Relaxed surfaces of BN (F-43m)

Miller indices refer to the conventional cell with roughly a = 3.6 Å. A slab's termination, or an adsorbate's site, needn't be the most stable one. Unless it was free, the lattice is the bulk crystal's, which may come from another functional.

A (110) slab (12 B and 12 N atoms), relaxed in r2SCAN+rVV10:
24
Lattice="2.5504 0 0 0 3.6069 0 0 0 27.2074" pbc="T T F"
N 1.275 0.836 6.588
B 0 0.173 6.8
B 1.275 1.802 7.807
N 0 2.678 7.832
N 1.275 0.894 9.141
B 0 3.603 9.153
B 1.275 1.791 10.412
N 0 2.693 10.413
N 1.275 0.891 11.691
B 0 3.597 11.691
B 1.275 1.793 12.966
N 0 2.695 12.965
N 1.275 0.891 14.242
B 0 3.596 14.241
B 1.275 1.793 15.516
N 0 2.695 15.516
N 1.275 0.89 16.794
B 0 3.595 16.796
B 1.275 1.799 18.054
N 0 2.698 18.066
N 1.275 0.875 19.375
B 0 3.605 19.4
B 1.275 1.977 20.408
N 0 2.64 20.619

A (110) slab (24 B and 24 N atoms), relaxed in r2SCAN+rVV10:
48
Lattice="2.5504 0 0 0 7.2137 0 0 0 28.4826" pbc="T T F"
N 1.275 0.848 6.578
B 0 0.166 6.734
B 1.275 2.153 7.313
N 0 6.031 7.404
N 0 2.765 7.694
B 1.275 5.474 7.865
B 0 3.587 8.968
N 1.275 4.518 9.032
N 1.275 0.799 9.26
B 0 0.131 9.43
B 1.275 1.821 10.384
N 0 2.709 10.356
B 1.275 5.366 10.398
N 0 6.241 10.427
N 1.275 0.891 11.72
B 0 3.578 11.653
N 1.275 4.474 11.665
B 0 7.205 11.734
B 1.275 1.785 12.975
N 0 2.684 12.954
B 1.275 5.381 12.955
N 0 6.285 12.974
B 0 3.585 14.223
N 1.275 4.486 14.226
N 1.275 0.879 14.257
B 0 7.191 14.26
B 1.275 1.775 15.527
N 0 2.678 15.509
B 1.275 5.391 15.508
N 0 6.29 15.528
B 0 3.599 16.748
N 1.275 0.867 16.817
N 1.275 4.498 16.763
B 0 7.185 16.83
B 1.275 1.759 18.084
N 0 2.634 18.056
B 1.275 5.428 18.098
N 0 6.315 18.126
B 0 3.738 19.053
N 1.275 4.406 19.223
N 1.275 0.911 19.45
B 0 7.194 19.515
B 1.275 1.867 20.618
N 0 6.372 20.789
N 0 2.424 21.078
B 1.275 5.76 21.169
B 0 3.773 21.748
N 1.275 4.455 21.905

A (331) slab (15 B and 15 N atoms), relaxed in r2SCAN+rVV10 with the first 10 atoms held:
30
Lattice="2.5504 0 0 1.2752 5.5585 0 0 0 24.9714" pbc="T T F"
N 0 0 10.727
B 2.55 4.681 10.934
N 1.275 2.048 11.555
B 2.55 1.17 11.762
N 2.55 4.096 12.382
B 1.275 3.218 12.589
N 2.55 0.585 13.21
B 2.55 5.266 13.417
N 1.275 2.633 14.037
B 2.55 1.755 14.244
N 1.275 0.971 6.561
B 2.551 0.393 6.962
B 1.275 2.397 6.999
N 2.551 3.062 7.258
N 1.275 5.041 8.167
B 2.551 4.157 8.303
N 1.275 1.453 9.188
B 2.551 0.657 9.267
N 2.55 3.546 9.864
B 1.275 2.666 10.028
N 2.551 4.635 14.951
B 1.275 3.755 15.131
B 1.275 0.367 15.668
N 2.55 1.123 15.699
N 1.275 3.108 16.649
B 2.551 2.223 16.864
B 1.276 4.204 17.681
N 2.551 4.784 18.071
B 1.276 0.714 18.233
N 2.551 1.417 18.153
